Relaxed structures from a DFT study of these cases:
- the reaction Zn(C2H5)* + F* + C2H6(g) → Zn(C2H5)2* + HF(g) at a top Zn atom (originally bonded to 4 F and 1 O) on fluorinated wurtzite ZnO(10-10), with 11.9 F per nm²
- the reaction Zn(C2H5)2* → Zn vacancy + Zn(C2H5)2(g) at a top Zn atom (originally bonded to 4 F and 1 O) on fluorinated wurtzite ZnO(10-10), with 11.9 F per nm²
- the reaction Zn* + 2 F* → Zn vacancy + ZnF2(g) at a top Zn atom (originally bonded to 4 F and 1 O) on fluorinated wurtzite ZnO(10-10), with 11.9 F per nm²
- the reaction Zn* + 2 F* + 2 C2H6(g) → Zn vacancy + Zn(C2H5)2(g) + 2 HF(g) at a top Zn atom (originally bonded to 4 F and 1 O) on fluorinated wurtzite ZnO(10-10), with 11.9 F per nm²
- the reaction Zn(C2H5)* + F* + Zn(C2H5)2(g) → Zn(C2H5)2* + ZnF(C2H5)(g) at a top Zn atom (originally bonded to 4 F and 1 O) on fluorinated wurtzite ZnO(10-10), with 11.9 F per nm²
- the reaction Zn* + 2 F* + Zn(C2H5)2(g) → Zn vacancy + 2 ZnF(C2H5)(g) at a top Zn atom (originally bonded to 4 F and 1 O) on fluorinated wurtzite ZnO(10-10), with 11.9 F per nm²
- a top Zn atom (originally bonded to 4 F and 1 O) carrying 1 C2H5 (the surface has 1 F fewer) on fluorinated wurtzite ZnO(10-10), with 11.9 F per nm²
- a top Zn atom (originally bonded to 4 F and 1 O) carrying 2 C2H5 (the surface has 2 F fewer) on fluorinated wurtzite ZnO(10-10), with 11.9 F per nm²

They can include metastable forms and reference structures, such as a clean host or a free molecule. Learned potentials proposed many of the starting structures, and made any amorphous part.

A slab (C4F30H10O48Zn64), relaxed in r2SCAN+rVV10 with the first 72 atoms held:
156
Lattice="12.232 0 0 -5.4269 10.9622 0 0 0 32.5" pbc="T T F"
F 7.604 2.604 6
F 3.189 5.344 6
F -1.225 8.085 6
F 6.592 10.825 6
F 5.708 0.108 6.566
F 1.293 2.848 6.566
F 9.11 5.589 6.566
F 4.696 8.329 6.566
Zn 0.763 1.065 7.164
Zn 8.58 3.806 7.164
Zn 4.166 6.546 7.164
Zn -0.249 9.287 7.164
Zn 6.806 1.475 7.353
Zn 2.391 4.216 7.353
Zn -2.023 6.957 7.353
Zn 5.794 9.697 7.353
O 2.419 0.333 7.753
O 10.237 3.073 7.753
O 5.822 5.814 7.753
O 1.407 8.554 7.753
F 8.484 0.379 7.923
F 4.069 3.119 7.923
F -0.345 5.86 7.923
F 7.472 8.6 7.923
O 11.643 0.29 8.563
Zn 10.093 1.431 8.645
O 7.228 3.031 8.563
Zn 5.678 4.171 8.645
O 2.813 5.771 8.563
Zn 1.264 6.912 8.645
O -1.601 8.512 8.563
Zn -3.151 9.652 8.645
Zn 3.641 1.34 8.679
Zn -0.774 4.081 8.679
Zn 7.043 6.822 8.679
Zn 2.629 9.562 8.679
F 5.519 0.695 8.988
F 1.105 3.436 8.988
F 8.922 6.176 8.988
F 4.507 8.917 8.988
Zn 12.2 0.006 10.413
Zn 7.785 2.747 10.413
Zn 3.371 5.487 10.413
Zn -1.044 8.228 10.413
O 9.46 1.704 10.505
O 5.045 4.444 10.505
O 0.63 7.185 10.505
O -3.784 9.925 10.505
O 3.331 1.725 10.573
O -1.083 4.466 10.573
O 6.734 7.206 10.573
O 2.319 9.947 10.573
Zn 6.114 0.017 10.766
Zn 1.699 2.757 10.766
Zn -2.716 5.498 10.766
Zn 5.102 8.238 10.766
Zn 9.171 0.023 11.44
Zn 10.832 2.724 11.447
Zn 4.756 2.763 11.44
Zn 0.342 5.504 11.44
Zn 6.417 5.465 11.447
Zn -4.073 8.244 11.44
Zn 2.002 8.205 11.447
Zn -2.412 10.946 11.447
O 0.27 1.677 11.48
O 6.446 1.766 11.519
O 8.087 4.417 11.48
O 2.031 4.507 11.519
O -2.384 7.247 11.519
O 3.673 7.158 11.48
O -0.742 9.898 11.48
O 5.433 9.988 11.519
O 2.465 0.3 13.33
O 8.65 0.369 13.308
O 10.308 3.032 13.333
O 4.242 3.137 13.305
Zn 8.63 4.063 13.341
O -0.173 5.833 13.349
O 5.895 5.796 13.33
Zn 4.199 6.809 13.349
O 1.468 8.516 13.313
O 7.653 8.612 13.311
Zn -0.213 9.539 13.348
Zn 0.797 1.36 13.359
Zn 6.988 1.412 13.371
Zn 2.561 4.158 13.383
Zn -1.828 6.896 13.372
Zn 5.976 9.635 13.374
Zn 3.914 1.375 14.017
Zn 7.341 6.854 14.043
Zn 2.891 9.584 14.055
O 5.553 0.34 14.192
Zn -0.521 4.106 14.155
O 8.978 5.812 14.225
O 4.543 8.563 14.217
O 11.674 0.344 14.328
O 1.148 3.097 14.261
O 7.26 3.086 14.316
O -1.584 8.564 14.332
Zn 9.988 1.365 14.383
Zn 5.582 4.125 14.394
O 2.861 5.812 14.357
Zn 1.179 6.851 14.419
Zn -3.251 9.606 14.42
F 3.328 1.886 15.829
F 6.766 7.517 15.837
F 2.239 10.163 15.859
F -1.276 4.326 15.99
Zn 5.786 0.021 16.094
Zn 9.266 5.413 16.102
Zn 4.896 8.175 16.1
Zn 0.092 0.089 16.178
O 9.343 1.617 16.209
Zn 1.491 2.75 16.161
Zn 7.809 2.81 16.188
O 5.093 4.457 16.231
Zn 3.498 5.582 16.218
O 0.716 7.33 16.204
Zn -0.915 8.285 16.181
O -3.808 9.888 16.279
F 6.192 1.787 16.866
F -2.512 7.181 16.894
F 5.288 9.97 16.859
O 0.187 1.762 17.022
F 2.45 4.132 17.121
O 8.086 4.419 17.123
O 3.667 7.235 17.1
O -0.802 9.948 17.071
Zn 2.008 8.149 17.328
Zn 9.031 0.094 17.428
Zn 4.433 2.955 17.446
Zn 10.702 2.433 17.471
Zn 8.056 8.311 17.457
Zn 6.401 5.163 17.635
Zn -2.45 10.697 17.641
F 3.444 1.506 18.295
F 6.986 6.934 18.269
F 2.566 9.745 18.311
H 10.104 4.24 18.377
H -0.366 3.678 18.579
H 0.208 8.41 18.599
F 9.868 1.206 18.767
F 5.347 4.018 18.803
F -3.321 9.396 18.822
C -1.225 4.223 19.015
Zn -0.479 6.022 19.017
H 1.546 7.384 19.271
C 0.477 7.664 19.361
C -1.546 3.735 20.434
H 10.364 2.694 20.452
C 0.272 8.32 20.732
H 0.904 9.205 20.84
H 9.888 4.336 20.873
H -0.765 8.636 20.852
H -0.673 3.824 21.083
H 0.512 7.638 21.548

A slab (C4F30H10O48Zn64), relaxed in r2SCAN+rVV10 with the first 72 atoms held:
156
Lattice="12.232 0 0 -5.4269 10.9622 0 0 0 32.5" pbc="T T F"
F 7.604 2.604 6
F 3.189 5.344 6
F -1.225 8.085 6
F 6.592 10.825 6
F 5.708 0.108 6.566
F 1.293 2.848 6.566
F 9.11 5.589 6.566
F 4.696 8.329 6.566
Zn 0.763 1.065 7.164
Zn 8.58 3.806 7.164
Zn 4.166 6.546 7.164
Zn -0.249 9.287 7.164
Zn 6.806 1.475 7.353
Zn 2.391 4.216 7.353
Zn -2.023 6.957 7.353
Zn 5.794 9.697 7.353
O 2.419 0.333 7.753
O 10.237 3.073 7.753
O 5.822 5.814 7.753
O 1.407 8.554 7.753
F 8.484 0.379 7.923
F 4.069 3.119 7.923
F -0.345 5.86 7.923
F 7.472 8.6 7.923
O 11.643 0.29 8.563
Zn 10.093 1.431 8.645
O 7.228 3.031 8.563
Zn 5.678 4.171 8.645
O 2.813 5.771 8.563
Zn 1.264 6.912 8.645
O -1.601 8.512 8.563
Zn -3.151 9.652 8.645
Zn 3.641 1.34 8.679
Zn -0.774 4.081 8.679
Zn 7.043 6.822 8.679
Zn 2.629 9.562 8.679
F 5.519 0.695 8.988
F 1.105 3.436 8.988
F 8.922 6.176 8.988
F 4.507 8.917 8.988
Zn 12.2 0.006 10.413
Zn 7.785 2.747 10.413
Zn 3.371 5.487 10.413
Zn -1.044 8.228 10.413
O 9.46 1.704 10.505
O 5.045 4.444 10.505
O 0.63 7.185 10.505
O -3.784 9.925 10.505
O 3.331 1.725 10.573
O -1.083 4.466 10.573
O 6.734 7.206 10.573
O 2.319 9.947 10.573
Zn 6.114 0.017 10.766
Zn 1.699 2.757 10.766
Zn -2.716 5.498 10.766
Zn 5.102 8.238 10.766
Zn 9.171 0.023 11.44
Zn 10.832 2.724 11.447
Zn 4.756 2.763 11.44
Zn 0.342 5.504 11.44
Zn 6.417 5.465 11.447
Zn -4.073 8.244 11.44
Zn 2.002 8.205 11.447
Zn -2.412 10.946 11.447
O 0.27 1.677 11.48
O 6.446 1.766 11.519
O 8.087 4.417 11.48
O 2.031 4.507 11.519
O -2.384 7.247 11.519
O 3.673 7.158 11.48
O -0.742 9.898 11.48
O 5.433 9.988 11.519
O 2.479 0.315 13.329
O 8.618 0.349 13.291
O 10.309 3.039 13.335
O 4.246 3.132 13.306
Zn 8.628 4.067 13.343
O -0.19 5.809 13.338
O 5.901 5.807 13.331
Zn 4.213 6.827 13.34
O 1.461 8.509 13.318
O 7.646 8.61 13.309
Zn -0.221 9.536 13.349
Zn 0.814 1.376 13.359
Zn 6.971 1.408 13.374
Zn 2.571 4.161 13.384
Zn -1.834 6.89 13.378
Zn 5.971 9.633 13.377
Zn 3.94 1.364 14.036
Zn 7.343 6.861 14.071
Zn 2.823 9.611 14.13
O 5.568 0.317 14.227
Zn -0.529 4.103 14.178
O 4.495 8.594 14.206
O 11.685 0.352 14.313
Zn 9.983 1.334 14.31
O 1.15 3.116 14.271
O 7.257 3.084 14.307
O 8.977 5.804 14.251
O -1.589 8.561 14.321
Zn 5.59 4.129 14.379
O 2.899 5.816 14.374
Zn 1.195 6.828 14.372
Zn -3.246 9.609 14.403
F 3.353 1.943 15.823
F 6.674 7.559 15.817
F 2.267 10.189 15.967
O 9.308 1.558 16.113
F -1.32 4.228 16.08
Zn 9.238 5.421 16.14
O 0.588 7.139 16.128
Zn 4.784 8.247 16.073
Zn 0.392 10.919 16.142
Zn 0.129 0.129 16.162
Zn 1.533 2.795 16.175
Zn 7.791 2.773 16.175
O 5.148 4.444 16.235
Zn 3.585 5.577 16.207
Zn -0.93 8.258 16.183
O -3.8 9.91 16.247
F -2.608 7.222 16.83
F 6.182 1.765 16.881
F 5.371 9.97 16.868
O 0.207 1.811 17.008
F 2.491 4.18 17.121
O -0.818 9.905 17.083
Zn 10.696 2.469 17.219
O 8.124 4.351 17.15
O 3.621 7.244 17.153
Zn 7.987 8.343 17.418
Zn 9.103 0.149 17.468
Zn 4.456 2.938 17.454
Zn 6.453 5.112 17.666
Zn 1.519 7.304 17.719
Zn -2.454 10.666 17.662
F 6.943 6.927 18.223
F 3.449 1.49 18.274
F 3.144 9.664 18.505
F 9.812 1.56 18.665
F 5.307 4.05 18.817
F -3.47 9.455 18.804
Zn 4.025 7.843 18.972
H 1.277 4.893 19.621
C 1.401 7.075 19.653
H 0.343 7.246 19.88
H 2.89 5.487 19.955
C 1.829 5.685 20.132
H 1.925 7.866 20.201
H 5.898 8.315 20.509
C 5.025 7.665 20.616
H 5.408 6.643 20.667
H 1.654 5.566 21.205
H 3.84 9.036 21.835
C 4.233 8.018 21.872
H 3.387 7.345 22.025
H 4.864 7.946 22.763

A slab (C4F30H10O48Zn64), relaxed in r2SCAN+rVV10 with the first 72 atoms held:
156
Lattice="12.232 0 0 -5.4269 10.9622 0 0 0 32.5" pbc="T T F"
F 7.604 2.604 6
F 3.189 5.344 6
F -1.225 8.085 6
F 6.592 10.825 6
F 5.708 0.108 6.566
F 1.293 2.848 6.566
F 9.11 5.589 6.566
F 4.696 8.329 6.566
Zn 0.763 1.065 7.164
Zn 8.58 3.806 7.164
Zn 4.166 6.546 7.164
Zn -0.249 9.287 7.164
Zn 6.806 1.475 7.353
Zn 2.391 4.216 7.353
Zn -2.023 6.957 7.353
Zn 5.794 9.697 7.353
O 2.419 0.333 7.753
O 10.237 3.073 7.753
O 5.822 5.814 7.753
O 1.407 8.554 7.753
F 8.484 0.379 7.923
F 4.069 3.119 7.923
F -0.345 5.86 7.923
F 7.472 8.6 7.923
O 11.643 0.29 8.563
Zn 10.093 1.431 8.645
O 7.228 3.031 8.563
Zn 5.678 4.171 8.645
O 2.813 5.771 8.563
Zn 1.264 6.912 8.645
O -1.601 8.512 8.563
Zn -3.151 9.652 8.645
Zn 3.641 1.34 8.679
Zn -0.774 4.081 8.679
Zn 7.043 6.822 8.679
Zn 2.629 9.562 8.679
F 5.519 0.695 8.988
F 1.105 3.436 8.988
F 8.922 6.176 8.988
F 4.507 8.917 8.988
Zn 12.2 0.006 10.413
Zn 7.785 2.747 10.413
Zn 3.371 5.487 10.413
Zn -1.044 8.228 10.413
O 9.46 1.704 10.505
O 5.045 4.444 10.505
O 0.63 7.185 10.505
O -3.784 9.925 10.505
O 3.331 1.725 10.573
O -1.083 4.466 10.573
O 6.734 7.206 10.573
O 2.319 9.947 10.573
Zn 6.114 0.017 10.766
Zn 1.699 2.757 10.766
Zn -2.716 5.498 10.766
Zn 5.102 8.238 10.766
Zn 9.171 0.023 11.44
Zn 10.832 2.724 11.447
Zn 4.756 2.763 11.44
Zn 0.342 5.504 11.44
Zn 6.417 5.465 11.447
Zn -4.073 8.244 11.44
Zn 2.002 8.205 11.447
Zn -2.412 10.946 11.447
O 0.27 1.677 11.48
O 6.446 1.766 11.519
O 8.087 4.417 11.48
O 2.031 4.507 11.519
O -2.384 7.247 11.519
O 3.673 7.158 11.48
O -0.742 9.898 11.48
O 5.433 9.988 11.519
O 2.489 0.301 13.343
O 8.64 0.359 13.302
Zn 0.813 1.345 13.346
O 10.284 3.022 13.318
O 4.25 3.135 13.305
Zn 8.618 4.069 13.342
O -0.188 5.824 13.326
O 5.89 5.794 13.337
O 7.662 8.618 13.312
Zn -0.208 9.543 13.348
Zn 6.99 1.417 13.372
Zn 2.575 4.163 13.374
Zn 4.204 6.828 13.35
Zn -1.831 6.901 13.376
O 1.463 8.483 13.355
Zn 5.98 9.634 13.374
Zn 3.93 1.377 14.047
Zn -0.53 4.092 14.097
Zn 7.325 6.868 14.054
Zn 2.874 9.585 14.088
O 5.565 0.339 14.201
O 1.143 3.098 14.214
O 8.964 5.821 14.213
O 4.539 8.578 14.225
O 11.679 0.349 14.314
O 7.256 3.087 14.329
O 2.863 5.825 14.344
O -1.551 8.554 14.346
Zn 9.986 1.352 14.363
Zn 5.579 4.126 14.406
Zn 1.156 6.811 14.441
Zn -3.22 9.59 14.421
F 3.347 2.053 15.828
F 6.729 7.531 15.838
F -1.314 4.29 15.931
F 2.306 10.237 15.883
Zn 1.489 2.787 16.112
Zn 9.237 5.446 16.094
Zn 4.85 8.252 16.119
Zn 0.455 10.934 16.098
Zn 0.118 0.108 16.153
O 9.392 1.637 16.196
Zn 7.862 2.82 16.186
Zn 3.501 5.581 16.193
O 0.497 6.971 16.246
Zn -0.88 8.275 16.219
O 5.057 4.424 16.256
O -3.8 9.896 16.26
F 6.264 1.755 16.889
F -2.574 7.219 16.854
F 5.348 10.002 16.886
O 0.24 1.773 17.015
F 2.022 4.465 16.967
O -0.816 9.968 17.001
O 8.066 4.442 17.111
O 3.716 7.204 17.113
Zn 10.765 2.483 17.42
Zn 9.098 0.163 17.474
Zn 4.592 2.869 17.452
Zn 8.017 8.332 17.451
Zn 6.389 5.193 17.644
Zn 0.211 5.747 17.62
Zn -2.454 10.685 17.627
Zn 2.338 7.785 18.223
F 3.496 1.499 18.263
H -1.709 4.335 18.286
F 6.945 6.96 18.276
F 2.832 9.748 18.394
H -0.095 3.55 18.649
F 9.864 1.421 18.769
F 5.382 4.004 18.817
C -0.714 4.456 18.767
F -3.375 9.442 18.81
H -0.942 7.623 18.986
H -0.198 9.153 19.398
C 1.129 7.451 19.716
C -0.252 8.104 19.692
H 1.068 6.4 20.008
C -0.972 4.676 20.257
H -1.52 5.601 20.433
H 1.737 7.922 20.499
H -1.556 3.854 20.675
H -0.737 8.052 20.671
H -0.035 4.731 20.812

A slab (C4F30H10O48Zn64), relaxed in r2SCAN+rVV10 with the first 72 atoms held:
156
Lattice="12.232 0 0 -5.4269 10.9622 0 0 0 32.5" pbc="T T F"
F 7.604 2.604 6
F 3.189 5.344 6
F -1.225 8.085 6
F 6.592 10.825 6
F 5.708 0.108 6.566
F 1.293 2.848 6.566
F 9.11 5.589 6.566
F 4.696 8.329 6.566
Zn 0.763 1.065 7.164
Zn 8.58 3.806 7.164
Zn 4.166 6.546 7.164
Zn -0.249 9.287 7.164
Zn 6.806 1.475 7.353
Zn 2.391 4.216 7.353
Zn -2.023 6.957 7.353
Zn 5.794 9.697 7.353
O 2.419 0.333 7.753
O 10.237 3.073 7.753
O 5.822 5.814 7.753
O 1.407 8.554 7.753
F 8.484 0.379 7.923
F 4.069 3.119 7.923
F -0.345 5.86 7.923
F 7.472 8.6 7.923
O 11.643 0.29 8.563
Zn 10.093 1.431 8.645
O 7.228 3.031 8.563
Zn 5.678 4.171 8.645
O 2.813 5.771 8.563
Zn 1.264 6.912 8.645
O -1.601 8.512 8.563
Zn -3.151 9.652 8.645
Zn 3.641 1.34 8.679
Zn -0.774 4.081 8.679
Zn 7.043 6.822 8.679
Zn 2.629 9.562 8.679
F 5.519 0.695 8.988
F 1.105 3.436 8.988
F 8.922 6.176 8.988
F 4.507 8.917 8.988
Zn 12.2 0.006 10.413
Zn 7.785 2.747 10.413
Zn 3.371 5.487 10.413
Zn -1.044 8.228 10.413
O 9.46 1.704 10.505
O 5.045 4.444 10.505
O 0.63 7.185 10.505
O -3.784 9.925 10.505
O 3.331 1.725 10.573
O -1.083 4.466 10.573
O 6.734 7.206 10.573
O 2.319 9.947 10.573
Zn 6.114 0.017 10.766
Zn 1.699 2.757 10.766
Zn -2.716 5.498 10.766
Zn 5.102 8.238 10.766
Zn 9.171 0.023 11.44
Zn 10.832 2.724 11.447
Zn 4.756 2.763 11.44
Zn 0.342 5.504 11.44
Zn 6.417 5.465 11.447
Zn -4.073 8.244 11.44
Zn 2.002 8.205 11.447
Zn -2.412 10.946 11.447
O 0.27 1.677 11.48
O 6.446 1.766 11.519
O 8.087 4.417 11.48
O 2.031 4.507 11.519
O -2.384 7.247 11.519
O 3.673 7.158 11.48
O -0.742 9.898 11.48
O 5.433 9.988 11.519
O 2.468 0.301 13.332
O 8.648 0.373 13.308
O 10.303 3.023 13.326
O 4.244 3.141 13.305
Zn 8.629 4.061 13.344
O 5.89 5.794 13.333
O 1.47 8.515 13.315
O 7.659 8.614 13.308
Zn -0.214 9.536 13.349
Zn 0.798 1.358 13.36
Zn 6.986 1.413 13.372
Zn 2.561 4.16 13.383
O -0.174 5.837 13.351
Zn 4.194 6.807 13.351
Zn -1.833 6.899 13.379
Zn 5.987 9.641 13.368
Zn 3.914 1.379 14.015
Zn 7.344 6.852 14.028
Zn 2.898 9.585 14.042
Zn -0.522 4.1 14.133
O 5.551 0.338 14.194
O 8.975 5.809 14.222
O 4.55 8.568 14.201
O 11.674 0.345 14.329
O 1.149 3.097 14.262
O 7.258 3.084 14.321
O -1.577 8.564 14.341
Zn 9.987 1.364 14.39
Zn 5.582 4.126 14.406
O 2.849 5.815 14.359
Zn 1.168 6.855 14.428
Zn -3.245 9.603 14.425
F 3.345 1.917 15.828
F 6.79 7.524 15.825
F -1.331 4.298 15.939
F 2.232 10.14 15.859
Zn 5.764 0.009 16.092
Zn 9.247 5.423 16.114
Zn 4.94 8.19 16.077
Zn 0.093 0.096 16.18
O 9.35 1.604 16.22
Zn 1.497 2.749 16.163
Zn 7.817 2.794 16.19
O 5.083 4.45 16.247
Zn 3.493 5.575 16.22
O 0.71 7.364 16.217
Zn -0.94 8.291 16.215
O -3.81 9.897 16.274
F -2.566 7.216 16.838
F 6.193 1.771 16.862
F 5.287 9.978 16.879
O 0.195 1.764 17.027
O 3.678 7.258 17.038
F 2.41 4.16 17.143
O 8.083 4.403 17.123
O -0.813 9.956 17.1
Zn 2.055 8.231 17.184
Zn 4.458 2.932 17.448
Zn 9.045 0.105 17.478
Zn 10.711 2.465 17.465
Zn 8.035 8.322 17.467
Zn 6.407 5.151 17.649
Zn -2.467 10.701 17.66
H -0.508 4.199 17.939
F 3.398 1.531 18.295
F 6.949 6.938 18.258
F 2.557 9.719 18.309
F 9.838 1.272 18.784
F 5.413 3.947 18.806
F -3.397 9.441 18.829
C -0.693 4.117 19.022
H 9.489 4.926 19.104
H -1.471 6.144 19.199
H 3.656 6.204 19.232
H -0.913 3.093 19.368
C -1.743 5.128 19.498
Zn 1.117 4.389 19.724
H 3.481 3.922 20.346
C 3.431 6.086 20.294
C 2.79 4.73 20.605
H -1.819 5.127 20.586
H 2.788 6.923 20.579
H 4.376 6.211 20.831
H 2.604 4.635 21.681

A slab (C4F30H10O48Zn64), relaxed in r2SCAN+rVV10 with the first 72 atoms held:
156
Lattice="12.232 0 0 -5.4269 10.9622 0 0 0 32.5" pbc="T T F"
F 7.604 2.604 6
F 3.189 5.344 6
F -1.225 8.085 6
F 6.592 10.825 6
F 5.708 0.108 6.566
F 1.293 2.848 6.566
F 9.11 5.589 6.566
F 4.696 8.329 6.566
Zn 0.763 1.065 7.164
Zn 8.58 3.806 7.164
Zn 4.166 6.546 7.164
Zn -0.249 9.287 7.164
Zn 6.806 1.475 7.353
Zn 2.391 4.216 7.353
Zn -2.023 6.957 7.353
Zn 5.794 9.697 7.353
O 2.419 0.333 7.753
O 10.237 3.073 7.753
O 5.822 5.814 7.753
O 1.407 8.554 7.753
F 8.484 0.379 7.923
F 4.069 3.119 7.923
F -0.345 5.86 7.923
F 7.472 8.6 7.923
O 11.643 0.29 8.563
Zn 10.093 1.431 8.645
O 7.228 3.031 8.563
Zn 5.678 4.171 8.645
O 2.813 5.771 8.563
Zn 1.264 6.912 8.645
O -1.601 8.512 8.563
Zn -3.151 9.652 8.645
Zn 3.641 1.34 8.679
Zn -0.774 4.081 8.679
Zn 7.043 6.822 8.679
Zn 2.629 9.562 8.679
F 5.519 0.695 8.988
F 1.105 3.436 8.988
F 8.922 6.176 8.988
F 4.507 8.917 8.988
Zn 12.2 0.006 10.413
Zn 7.785 2.747 10.413
Zn 3.371 5.487 10.413
Zn -1.044 8.228 10.413
O 9.46 1.704 10.505
O 5.045 4.444 10.505
O 0.63 7.185 10.505
O -3.784 9.925 10.505
O 3.331 1.725 10.573
O -1.083 4.466 10.573
O 6.734 7.206 10.573
O 2.319 9.947 10.573
Zn 6.114 0.017 10.766
Zn 1.699 2.757 10.766
Zn -2.716 5.498 10.766
Zn 5.102 8.238 10.766
Zn 9.171 0.023 11.44
Zn 10.832 2.724 11.447
Zn 4.756 2.763 11.44
Zn 0.342 5.504 11.44
Zn 6.417 5.465 11.447
Zn -4.073 8.244 11.44
Zn 2.002 8.205 11.447
Zn -2.412 10.946 11.447
O 0.27 1.677 11.48
O 6.446 1.766 11.519
O 8.087 4.417 11.48
O 2.031 4.507 11.519
O -2.384 7.247 11.519
O 3.673 7.158 11.48
O -0.742 9.898 11.48
O 5.433 9.988 11.519
O 2.49 0.315 13.335
O 8.649 0.339 13.319
O 10.302 3.035 13.328
O 4.247 3.118 13.31
Zn 8.616 4.051 13.34
O -0.195 5.829 13.336
O 5.889 5.789 13.332
O 1.495 8.554 13.323
O 7.646 8.61 13.306
Zn -0.193 9.567 13.344
Zn 0.81 1.361 13.356
Zn 6.994 1.392 13.375
Zn 2.576 4.132 13.379
Zn 4.209 6.829 13.351
Zn -1.853 6.884 13.364
Zn 5.955 9.637 13.375
Zn 7.329 6.853 14.041
Zn 3.949 1.361 14.076
O 5.574 0.324 14.238
Zn -0.528 4.094 14.151
O 8.967 5.808 14.219
Zn 1.227 6.842 14.213
O 4.544 8.563 14.213
O 11.697 0.341 14.328
O 1.142 3.101 14.251
O 7.249 3.079 14.313
O 2.854 5.807 14.343
O -1.58 8.56 14.297
Zn 2.863 9.628 14.289
Zn 9.995 1.349 14.364
Zn 5.578 4.12 14.401
Zn -3.264 9.618 14.383
F 3.319 1.964 15.845
F 6.786 7.512 15.844
F -1.204 4.441 15.987
F 0.631 7.336 16.049
Zn 9.272 5.395 16.09
Zn 4.908 8.187 16.091
O 2.32 9.99 16.116
Zn 0.591 10.876 16.135
Zn 0.127 0.077 16.175
O 9.377 1.652 16.178
Zn 1.469 2.79 16.163
Zn 7.824 2.8 16.183
O 5.062 4.458 16.236
Zn 3.468 5.577 16.225
Zn -1.069 8.389 16.152
O -3.752 9.88 16.265
F 6.197 1.786 16.856
F -2.478 7.168 16.895
F 5.372 9.944 16.874
O 0.224 1.744 17.038
O 3.625 7.252 17.042
F 2.279 4.263 17.095
O 8.066 4.431 17.099
O -0.74 9.954 17.086
Zn 8.984 0.05 17.375
Zn 4.508 2.911 17.431
Zn 2.203 8.455 17.411
Zn 10.72 2.345 17.478
Zn 8.047 8.323 17.457
Zn 6.391 5.176 17.627
Zn -2.401 10.708 17.64
F 3.474 1.51 18.3
H 10.125 4.159 18.262
F 6.991 6.942 18.272
H 0.33 8.193 18.354
F 9.842 1.161 18.731
F 2.79 9.795 18.689
H -0.48 3.475 18.836
F 5.36 4.015 18.798
H 1.685 7.001 18.754
F -3.284 9.393 18.8
Zn -0.416 5.864 18.924
C -1.328 4.156 19.048
C 0.711 7.434 19.06
H 9.861 2.826 20.431
C 10.27 3.837 20.406
C 0.811 8.048 20.461
H 1.531 8.866 20.486
H 9.458 4.533 20.621
H -0.157 8.44 20.774
H -1.23 3.921 21.21
H 1.123 7.304 21.196
